Relaxed structures from a DFT study of As on B's site in BAs (F-43m)

They can include metastable forms and reference structures, such as a clean host or a free molecule. Learned potentials proposed many of the starting structures, and made any amorphous part.

A periodic cell (129 As and 127 B atoms), relaxed in HSE06:
256
Lattice="-9.5425 9.5425 9.5425 9.5425 -9.5425 9.5425 9.5425 9.5425 -9.5425" pbc="T T T"
B 9.519 7.16 -7.134
As 8.337 5.966 -5.953
As 5.963 8.35 -5.964
As 10.733 8.35 -5.96
As 8.352 10.73 -5.967
B 4.772 4.773 -4.772
B 9.541 4.774 -4.77
B 7.15 7.158 -4.765
B 4.771 9.542 -4.772
B 7.16 11.92 -4.775
As 3.578 3.582 -3.58
As 8.352 3.584 -3.578
As 13.122 3.58 -3.579
As 5.961 5.966 -3.576
As 10.736 5.966 -3.579
As 3.581 8.349 -3.576
As 8.349 8.35 -3.578
As 5.965 10.733 -3.58
B 4.771 2.389 -2.386
B 9.566 2.41 -2.389
B 14.314 2.386 -2.386
B 2.386 4.773 -2.386
B 7.156 4.773 -2.387
B 11.935 4.779 -2.387
B 4.771 7.158 -2.386
B 9.542 7.158 -2.386
B 2.386 9.542 -2.387
B 7.156 9.542 -2.386
B 4.771 11.926 -2.386
As 3.576 1.199 -1.191
As 8.384 1.228 -1.192
As 5.965 3.582 -1.193
As 10.747 3.591 -1.195
As 3.581 5.966 -1.196
As 8.349 5.965 -1.195
As 1.194 8.35 -1.195
As 5.961 8.349 -1.196
As 3.578 10.733 -1.193
As 5.967 13.116 -1.191
As 3.371 15.3 -0.986
B 9.552 0.004 0.002
B 19.08 0.002 0.001
B 4.767 0.051 0.049
B 2.384 2.391 0.001
B 7.16 2.395 0.002
B 11.93 2.388 -0.003
B 16.697 2.385 -0.003
B 0.002 4.774 -0.003
B 4.771 4.773 -0.001
B 9.544 4.774 -0.003
B 2.393 7.158 -0.008
B 7.15 7.157 -0.008
B 4.772 9.542 -0.001
B 9.541 9.541 -0.003
B 2.383 11.92 0.002
B 7.159 11.924 0.001
B 4.776 14.264 0.049
B 2.336 16.704 0.049
As 3.576 -1.189 1.198
As 8.384 -1.19 1.227
As 17.888 -1.193 1.195
As 1.193 1.193 1.192
As 5.966 1.228 1.227
As 10.741 1.196 1.194
As 15.505 1.181 1.18
As 3.579 3.584 1.195
As 8.352 3.585 1.195
As 13.122 3.576 1.188
As 1.205 5.966 1.18
As 5.963 5.965 1.191
As 10.733 5.966 1.188
As 3.58 8.35 1.191
As 8.337 8.349 1.18
As 1.19 10.73 1.194
As 5.963 10.732 1.195
As 3.577 13.087 1.226
As 1.158 15.506 1.226
B 4.771 -2.385 2.388
B 9.566 -2.387 2.408
B 14.314 -2.385 2.385
B 2.384 0.002 2.39
B 7.16 0.004 2.394
B 11.93 -0.002 2.387
B 16.697 -0.001 2.383
B 0 2.386 2.385
B 4.769 2.41 2.408
B 9.543 2.387 2.385
B 14.311 2.363 2.361
B 2.388 4.774 2.383
B 7.154 4.774 2.387
B 11.926 4.77 2.38
B 0.023 7.16 2.362
B 4.771 7.158 2.385
B 9.519 7.155 2.361
B 2.388 9.541 2.387
B 7.155 9.541 2.383
B 0 11.929 2.385
B 4.774 11.905 2.408
B -2.388 14.317 2.387
B 2.383 14.311 2.394
As 15.508 3.545 3.543
As -1.159 5.963 3.543
As 10.701 8.352 3.543
As 3.578 -3.578 3.581
As 8.352 -3.577 3.582
As 13.122 -3.577 3.579
As 5.965 -1.192 3.581
As 10.747 -1.194 3.59
As 3.579 1.196 3.582
As 8.352 1.196 3.584
As 13.122 1.189 3.575
As 1.199 3.577 3.575
As 5.962 3.591 3.59
As 10.736 3.579 3.578
As 3.579 5.966 3.579
As 8.345 5.966 3.575
As 13.118 5.962 3.572
As 1.197 8.35 3.575
As 5.963 8.349 3.579
As -1.193 10.736 3.578
As 3.58 10.724 3.59
As 8.344 10.738 3.575
As 1.19 13.119 3.584
As 5.963 13.119 3.582
B 14.309 4.722 4.721
B -2.336 7.162 4.721
B 11.878 7.153 4.721
B 4.772 -4.77 4.772
B 9.541 -4.768 4.773
B 2.386 -2.384 4.772
B 7.156 -2.385 4.772
B 11.935 -2.385 4.778
B 0.002 -0.001 4.773
B 4.771 0 4.772
B 9.544 -0.002 4.773
B 2.388 2.385 4.773
B 7.154 2.388 4.773
B 11.926 2.381 4.769
B 0.009 4.769 4.768
B 4.771 4.779 4.778
B 9.538 4.77 4.769
B 2.387 7.158 4.771
B 7.156 7.157 4.771
B 0.005 9.545 4.769
B 4.772 9.536 4.778
B 9.533 9.546 4.768
B -2.384 11.934 4.769
B 2.388 11.927 4.773
As -3.371 5.757 5.756
As 8.337 -5.951 5.965
As 5.961 -3.575 5.964
As 10.736 -3.577 5.965
As 3.581 -1.195 5.964
As 8.349 -1.193 5.964
As 1.205 1.181 5.965
As 5.963 1.192 5.964
As 10.733 1.189 5.964
As -1.158 3.545 5.962
As 3.579 3.58 5.965
As 8.345 3.576 5.964
As 13.118 3.573 5.961
As 1.196 5.964 5.963
As 5.963 5.968 5.966
As 10.729 5.962 5.961
As 3.579 8.348 5.966
As -1.187 8.353 5.961
As 8.347 8.351 5.963
As -3.576 10.742 5.961
As 1.197 10.739 5.964
As 5.963 10.735 5.965
B 9.519 -7.133 7.159
B 7.15 -4.763 7.157
B 4.771 -2.385 7.156
B 9.542 -2.385 7.156
B 2.393 -0.006 7.157
B 7.15 -0.006 7.156
B 0.023 2.363 7.159
B 4.771 2.386 7.156
B 9.519 2.363 7.154
B -2.336 4.722 7.161
B 11.878 4.722 7.152
B 2.387 4.772 7.157
B 7.156 4.772 7.156
As -4.771 7.158 7.156
B 0.003 7.158 7.156
B 4.771 7.158 7.156
B 9.539 7.158 7.156
B 2.387 9.543 7.156
B 7.156 9.543 7.157
B -2.336 9.593 7.152
As 8.345 -8.346 8.348
As 5.963 -5.962 8.348
As 10.733 -5.959 8.348
As 3.581 -3.575 8.348
As 8.349 -3.576 8.348
As 1.194 -1.193 8.348
As 5.961 -1.195 8.348
As -1.19 1.189 8.348
As 3.58 1.192 8.348
As 8.338 1.181 8.347
As 1.197 3.576 8.348
As 5.964 3.58 8.348
As 3.579 5.968 8.346
As 8.347 5.964 8.35
As 5.963 8.348 8.346
As 1.196 8.351 8.35
As 3.579 10.735 8.348
As 10.701 3.545 8.351
As -1.187 5.962 8.352
As 10.729 8.353 8.352
As -3.371 8.558 8.556
B 4.771 -4.77 9.541
B 2.386 -2.385 9.541
B 7.156 -2.384 9.541
B 4.772 0 9.541
B 9.541 -0.001 9.539
B 2.388 2.388 9.54
B 7.155 2.385 9.539
B 0.005 4.77 9.544
B 4.772 4.779 9.535
B 9.533 4.769 9.545
B 2.387 7.157 9.541
B 7.156 7.158 9.541
B 4.771 9.536 9.535
B -2.336 7.153 9.592
As 8.352 -5.966 10.729
As 5.965 -3.578 10.732
As 3.578 -1.192 10.732
As 8.352 -1.193 10.73
As 1.19 1.196 10.729
As 5.963 1.196 10.73
As -1.193 3.579 10.734
As 3.58 3.591 10.722
As 8.344 3.577 10.737
As -3.576 5.962 10.741
As 1.197 5.966 10.737
As 5.963 5.966 10.734
As 3.579 8.349 10.734
B 7.16 -4.774 11.918
B 4.771 -2.385 11.924
B 2.383 0.004 11.918
B 7.159 0.002 11.923
B 0 2.387 11.927
B 4.774 2.41 11.904
B -2.384 4.77 11.932
B 2.388 4.774 11.926
As 5.967 -1.189 13.114
As 3.577 1.228 13.086
As 1.19 3.585 13.118
As 5.963 3.584 13.118
B 4.776 0.051 14.263
B -2.388 2.388 14.316
B 2.383 2.395 14.31
As 3.371 -0.985 15.299
As 1.158 1.228 15.504
B 2.336 0.051 16.703

The perfect supercell (128 As and 128 B atoms), relaxed in DD-r2SCAN (10.7% exact exchange):
256
Lattice="-9.5469 9.5469 9.5469 9.5469 -9.5469 9.5469 9.5469 9.5469 -9.5469" pbc="T T T"
As 8.353 8.354 -8.353
B 9.546 7.16 -7.16
B 7.16 9.547 -7.16
As 8.353 5.967 -5.967
As 5.966 8.354 -5.967
B 4.773 4.773 -4.773
B 9.546 4.773 -4.773
B 7.16 7.16 -4.773
B 4.773 9.547 -4.773
As 3.58 3.58 -3.58
As 8.353 3.58 -3.58
As 13.126 3.58 -3.58
As 5.966 5.967 -3.58
As 10.74 5.967 -3.58
As 3.58 8.354 -3.58
As 8.353 8.354 -3.58
As 5.966 10.74 -3.58
As 3.58 13.127 -3.58
B 4.773 2.387 -2.386
B 9.546 2.387 -2.386
B 14.32 2.387 -2.387
B 2.386 4.773 -2.386
B 7.16 4.773 -2.386
B 11.933 4.773 -2.386
B 4.773 7.16 -2.387
B 9.546 7.16 -2.386
B 2.386 9.547 -2.386
B 7.16 9.547 -2.387
B 4.773 11.934 -2.387
B 2.386 14.32 -2.387
As 3.58 1.193 -1.193
As 8.353 1.193 -1.193
As 13.126 1.193 -1.193
As 1.193 3.58 -1.193
As 5.966 3.58 -1.193
As 10.74 3.58 -1.193
As 3.58 5.967 -1.193
As 8.353 5.967 -1.193
As 1.193 8.354 -1.193
As 5.966 8.354 -1.193
As 3.58 10.74 -1.193
As 1.193 13.127 -1.193
B -0.001 0 0
B 4.773 0 0
B 9.546 0 0
B 14.32 0 0
B 2.386 2.387 0
B 7.16 2.387 0
B 11.933 2.387 0
B -0.001 4.773 0
B 4.773 4.773 0
B 9.546 4.773 0
B 2.386 7.16 0
B 7.16 7.16 0
B -0.001 9.547 0
B 4.773 9.547 0
B 2.386 11.934 0
B -0.001 14.32 0
As 3.58 -1.193 1.194
As 8.353 -1.193 1.194
As 13.126 -1.193 1.194
As 1.193 1.193 1.194
As 5.966 1.193 1.194
As 10.74 1.193 1.194
As 15.513 1.193 1.194
As -1.194 3.58 1.194
As 3.58 3.58 1.194
As 8.353 3.58 1.194
As 13.126 3.58 1.194
As 1.193 5.967 1.194
As 5.966 5.967 1.194
As 10.74 5.967 1.194
As -1.194 8.354 1.194
As 3.58 8.354 1.194
As 8.353 8.354 1.194
As 1.193 10.74 1.194
As 5.966 10.74 1.194
As -1.194 13.127 1.194
As 3.58 13.127 1.194
As 1.193 15.514 1.194
B 4.773 -2.387 2.387
B 9.546 -2.387 2.387
B 14.32 -2.387 2.387
B 2.386 0 2.387
B 7.16 0 2.387
B 11.933 0 2.387
B -0.001 2.387 2.387
B 4.773 2.387 2.387
B 9.546 2.387 2.387
B 14.32 2.387 2.387
B -2.387 4.773 2.387
B 2.386 4.773 2.387
B 7.16 4.773 2.387
B 11.933 4.773 2.387
B -0.001 7.16 2.387
B 4.773 7.16 2.387
B 9.546 7.16 2.387
B -2.387 9.547 2.387
B 2.386 9.547 2.387
B 7.16 9.547 2.387
B -0.001 11.934 2.387
B 4.773 11.934 2.387
B -2.387 14.32 2.387
B 2.386 14.32 2.387
As 3.58 -3.58 3.58
As 8.353 -3.58 3.58
As 13.126 -3.58 3.58
As 1.193 -1.193 3.58
As 5.966 -1.193 3.58
As 10.74 -1.193 3.58
As -1.194 1.193 3.58
As 3.58 1.193 3.58
As 8.353 1.193 3.58
As 13.126 1.193 3.58
As -3.581 3.58 3.58
As 1.193 3.58 3.58
As 5.966 3.58 3.58
As 10.74 3.58 3.58
As -1.194 5.967 3.58
As 3.58 5.967 3.58
As 8.353 5.967 3.58
As -3.581 8.354 3.58
As 1.193 8.354 3.58
As 5.966 8.354 3.58
As -1.194 10.74 3.58
As 3.58 10.74 3.58
As -3.581 13.127 3.58
As 1.193 13.127 3.58
B 4.773 -4.773 4.774
B 9.546 -4.773 4.774
B 2.386 -2.387 4.774
B 7.16 -2.387 4.774
B 11.933 -2.387 4.774
B -0.001 0 4.774
B 4.773 0 4.774
B 9.546 0 4.774
B -2.387 2.387 4.774
B 2.386 2.387 4.774
B 7.16 2.387 4.774
B 11.933 2.387 4.774
B -4.774 4.773 4.774
B -0.001 4.773 4.774
B 4.773 4.773 4.774
B 9.546 4.773 4.774
B -2.387 7.16 4.774
B 2.386 7.16 4.774
B 7.16 7.16 4.774
B -4.774 9.547 4.774
B -0.001 9.547 4.774
B 4.773 9.547 4.774
B -2.387 11.934 4.774
B 2.386 11.934 4.774
As 8.353 -5.967 5.967
As 5.966 -3.58 5.967
As 10.74 -3.58 5.967
As 3.58 -1.193 5.967
As 8.353 -1.193 5.967
As 1.193 1.193 5.967
As 5.966 1.193 5.967
As 10.74 1.193 5.967
As -1.194 3.58 5.967
As 3.58 3.58 5.967
As 8.353 3.58 5.967
As -3.581 5.967 5.967
As 1.193 5.967 5.967
As 5.966 5.967 5.967
As 10.74 5.967 5.967
As -5.967 8.354 5.967
As -1.194 8.354 5.967
As 3.58 8.354 5.967
As 8.353 8.354 5.967
As -3.581 10.74 5.967
As 1.193 10.74 5.967
As 5.966 10.74 5.967
B 9.546 -7.16 7.16
B 7.16 -4.773 7.16
B 4.773 -2.387 7.16
B 9.546 -2.387 7.16
B 2.386 0 7.16
B 7.16 0 7.16
B -0.001 2.387 7.16
B 4.773 2.387 7.16
B 9.546 2.387 7.16
B -2.387 4.773 7.16
B 2.386 4.773 7.16
B 7.16 4.773 7.16
B -4.774 7.16 7.16
B -0.001 7.16 7.16
B 4.773 7.16 7.16
B 9.546 7.16 7.16
B -7.161 9.547 7.16
B -2.387 9.547 7.16
B 2.386 9.547 7.16
B 7.16 9.547 7.16
As 8.353 -8.354 8.354
As 5.966 -5.967 8.354
As 3.58 -3.58 8.354
As 8.353 -3.58 8.354
As 1.193 -1.193 8.354
As 5.966 -1.193 8.354
As -1.194 1.193 8.354
As 3.58 1.193 8.354
As 8.353 1.193 8.354
As -3.581 3.58 8.354
As 1.193 3.58 8.354
As 5.966 3.58 8.354
As -5.967 5.967 8.354
As -1.194 5.967 8.354
As 3.58 5.967 8.354
As 8.353 5.967 8.354
As -8.354 8.354 8.354
As -3.581 8.354 8.354
As 1.193 8.354 8.354
As 5.966 8.354 8.354
B 7.16 -7.16 9.547
B 4.773 -4.773 9.547
B 2.386 -2.387 9.547
B 7.16 -2.387 9.547
B -0.001 0 9.547
B 4.773 0 9.547
B -2.387 2.387 9.547
B 2.386 2.387 9.547
B 7.16 2.387 9.547
B -4.774 4.773 9.547
B -0.001 4.773 9.547
B 4.773 4.773 9.547
B -7.161 7.16 9.547
B -2.387 7.16 9.547
B 2.386 7.16 9.547
B 7.16 7.16 9.547
As 5.966 -3.58 10.741
As 3.58 -1.193 10.741
As 1.193 1.193 10.741
As 5.966 1.193 10.741
As -1.194 3.58 10.741
As 3.58 3.58 10.741
As -3.581 5.967 10.741
As 1.193 5.967 10.741
As 5.966 5.967 10.741
B 4.773 -2.387 11.934
B 2.386 0 11.934
B -0.001 2.387 11.934
B 4.773 2.387 11.934
B -2.387 4.773 11.934
B 2.386 4.773 11.934
As 3.58 -3.58 13.127
As 1.193 -1.193 13.127
As -1.194 1.193 13.127
As 3.58 1.193 13.127
As -3.581 3.58 13.127
As 1.193 3.58 13.127
B 2.386 -2.387 14.321
B -0.001 0 14.321
B -2.387 2.387 14.321
B 2.386 2.387 14.321
As 1.193 1.193 15.514

A periodic cell (129 As and 127 B atoms, charge +2), relaxed in DD-r2SCAN (10.7% exact exchange):
256
Lattice="-9.5469 9.5469 9.5469 9.5469 -9.5469 9.5469 9.5469 9.5469 -9.5469" pbc="T T T"
As 8.192 8.193 -8.193
B 9.562 7.116 -7.115
B 7.115 9.563 -7.115
As 8.344 5.935 -5.935
As 5.934 8.345 -5.935
B 4.773 4.774 -4.774
B 9.552 4.757 -4.757
B 7.156 7.157 -4.761
B 4.756 9.554 -4.757
As 3.58 3.582 -3.581
As 8.353 3.572 -3.572
As 13.119 3.584 -3.583
As 5.962 5.963 -3.573
As 10.739 5.965 -3.574
As 3.571 8.354 -3.572
As 8.35 8.352 -3.571
As 5.964 10.74 -3.574
As 3.583 13.12 -3.583
B 4.78 2.392 -2.392
B 9.547 2.383 -2.383
B 14.307 2.39 -2.389
B 2.391 4.781 -2.392
B 7.162 4.773 -2.385
B 11.931 4.774 -2.383
B 4.772 7.164 -2.385
B 9.547 7.159 -2.383
B 2.382 9.548 -2.383
B 7.158 9.548 -2.383
B 4.773 11.933 -2.383
B 2.388 14.308 -2.389
As 3.599 1.194 -1.193
As 8.354 1.192 -1.192
As 13.117 1.195 -1.195
As 1.193 3.6 -1.194
As 5.972 3.582 -1.192
As 10.737 3.58 -1.192
As 3.581 5.973 -1.193
As 8.353 5.967 -1.191
As 1.191 8.356 -1.192
As 5.966 8.354 -1.191
As 3.579 10.739 -1.192
As 1.194 13.118 -1.195
As -0.002 0 0
B 4.785 0 0
B 9.546 0 0
B 14.306 0 0
B 2.43 2.431 -0.016
B 7.163 2.388 -0.001
B 11.929 2.388 0.001
B -0.001 4.787 0
B 4.788 4.79 -0.006
B 9.546 4.773 0
B 2.386 7.164 -0.001
B 7.163 7.164 -0.001
B -0.001 9.547 0
B 4.772 9.547 0
B 2.386 11.93 0.001
B -0.001 14.307 0
As 3.599 -1.194 1.194
As 8.354 -1.192 1.192
As 13.117 -1.195 1.196
As 5.974 1.195 1.196
As 10.737 1.192 1.192
As 15.493 1.194 1.194
As -1.195 3.6 1.194
As 3.611 3.612 1.202
As 8.354 3.58 1.193
As 13.12 3.582 1.193
As 1.194 5.976 1.196
As 5.974 5.975 1.193
As 10.738 5.967 1.192
As -1.193 8.356 1.192
As 3.579 8.355 1.193
As 8.354 8.355 1.192
As 1.191 10.738 1.192
As 5.966 10.739 1.192
As -1.196 13.118 1.196
As 3.581 13.121 1.193
As 1.193 15.494 1.194
As 1.353 1.354 1.354
B 4.78 -2.392 2.393
B 9.547 -2.383 2.383
B 14.307 -2.39 2.39
B 2.43 -0.017 2.432
B 7.163 -0.001 2.388
B 11.929 0.001 2.388
B -0.018 2.431 2.432
B 4.784 2.39 2.39
B 9.544 2.383 2.383
B 14.312 2.392 2.393
B -2.394 4.781 2.393
B 2.388 4.785 2.39
B 7.16 4.774 2.384
B 11.929 4.773 2.386
B -0.002 7.164 2.388
B 4.773 7.161 2.384
B 9.545 7.159 2.384
B -2.384 9.548 2.383
B 2.382 9.546 2.383
B 7.158 9.546 2.383
B 0 11.93 2.388
B 4.772 11.93 2.386
B -2.391 14.308 2.39
B 2.391 14.313 2.393
As 3.58 -3.582 3.582
As 8.353 -3.572 3.572
As 13.119 -3.584 3.584
As 1.193 -1.194 3.6
As 5.972 -1.193 3.582
As 10.737 -1.192 3.58
As -1.195 1.194 3.6
As 3.611 1.202 3.612
As 8.354 1.193 3.58
As 13.12 1.193 3.582
As -3.583 3.582 3.582
As 1.201 3.612 3.612
As 5.973 3.584 3.584
As 10.739 3.572 3.573
As -1.194 5.973 3.582
As 3.582 5.974 3.584
As 8.353 5.965 3.575
As -3.573 8.354 3.573
As 1.191 8.355 3.58
As 5.964 8.354 3.574
As -1.194 10.739 3.58
As 3.571 10.74 3.572
As -3.585 13.12 3.584
As 1.192 13.121 3.582
B 4.773 -4.774 4.775
B 9.552 -4.757 4.758
B 2.391 -2.392 4.781
B 7.162 -2.385 4.773
B 11.931 -2.383 4.774
B -0.001 0 4.787
B 4.788 -0.007 4.79
B 9.546 0 4.774
B -2.394 2.392 4.781
B 2.388 2.39 4.786
B 7.16 2.383 4.774
B 11.929 2.386 4.773
B -4.775 4.774 4.775
B -0.008 4.79 4.79
B 4.772 4.773 4.773
B 9.539 4.757 4.758
B -2.387 7.164 4.774
B 2.382 7.161 4.774
B 7.153 7.155 4.767
B -0.001 9.547 4.774
B 4.756 9.54 4.758
B -4.759 9.554 4.758
B -2.385 11.932 4.774
B 2.384 11.93 4.774
As 8.344 -5.935 5.935
As 10.748 5.935 5.935
As -5.936 8.345 5.936
As 8.352 8.353 5.947
As 5.934 10.749 5.935
As 5.962 -3.573 5.964
As 10.739 -3.574 5.965
As 3.581 -1.193 5.973
As 8.353 -1.192 5.967
As 1.194 1.195 5.976
As 5.974 1.193 5.975
As 10.738 1.192 5.967
As -1.194 3.582 5.973
As 3.582 3.584 5.974
As 8.353 3.574 5.965
As -3.574 5.963 5.964
As 1.192 5.975 5.975
As 5.964 5.965 5.966
As -1.193 8.354 5.967
As 3.573 8.354 5.965
As -3.575 10.74 5.965
As 1.19 10.739 5.967
B 9.562 -7.116 7.116
B 9.529 7.116 7.116
B 7.115 9.53 7.116
B -7.117 9.564 7.116
B 7.156 -4.761 7.158
B 4.772 -2.385 7.164
B 9.547 -2.383 7.16
B 2.386 -0.001 7.164
B 7.163 -0.001 7.164
B -0.002 2.388 7.164
B 4.773 2.383 7.162
B 9.545 2.383 7.16
B -2.387 4.773 7.164
B 2.382 4.774 7.162
B 7.153 4.766 7.155
B -4.763 7.157 7.158
B -0.002 7.164 7.164
B 4.765 7.155 7.155
B -2.384 9.548 7.16
B 2.382 9.546 7.16
As 8.192 -8.193 8.194
As -8.195 8.194 8.194
As 5.934 -5.935 8.345
As -5.936 5.935 8.345
As 3.571 -3.572 8.354
As 8.35 -3.571 8.352
As 1.191 -1.192 8.356
As 5.966 -1.192 8.355
As -1.193 1.192 8.356
As 3.579 1.192 8.356
As 8.354 1.191 8.355
As -3.573 3.572 8.354
As 1.191 3.58 8.356
As 5.964 3.574 8.354
As 8.352 5.947 8.353
As -1.193 5.967 8.355
As 3.573 5.965 8.354
As -3.573 8.352 8.352
As 1.19 8.355 8.355
As 5.946 8.353 8.353
B 2.382 -2.383 9.549
B 7.158 -2.383 9.548
B -0.001 0 9.547
B 4.772 0 9.547
B -2.384 2.383 9.549
B 2.382 2.383 9.546
B 7.158 2.383 9.546
B -0.001 4.773 9.547
B 4.756 4.757 9.541
B 7.115 7.116 9.531
B -2.384 7.159 9.548
B 2.382 7.159 9.546
B 7.115 -7.116 9.564
B 4.756 -4.757 9.554
B -4.758 4.757 9.554
B -7.117 7.116 9.564
As 5.964 -3.574 10.74
As 3.579 -1.192 10.739
As 1.191 1.192 10.739
As 5.966 1.192 10.74
As -1.194 3.58 10.739
As 3.571 3.572 10.74
As 5.934 5.935 10.749
As -3.575 5.965 10.74
As 1.19 5.967 10.74
B 4.773 -2.383 11.933
B 2.386 0.001 11.93
B 0 2.388 11.93
B 4.772 2.386 11.931
B -2.385 4.774 11.933
B 2.384 4.773 11.931
As 3.582 -3.584 13.12
As 1.194 -1.195 13.119
As -1.196 1.195 13.119
As 3.581 1.193 13.122
As -3.585 3.584 13.12
As 1.192 3.582 13.121
B 2.388 -2.39 14.309
B -0.001 0 14.308
B -2.391 2.39 14.309
B 2.391 2.393 14.313
As 1.193 1.194 15.494
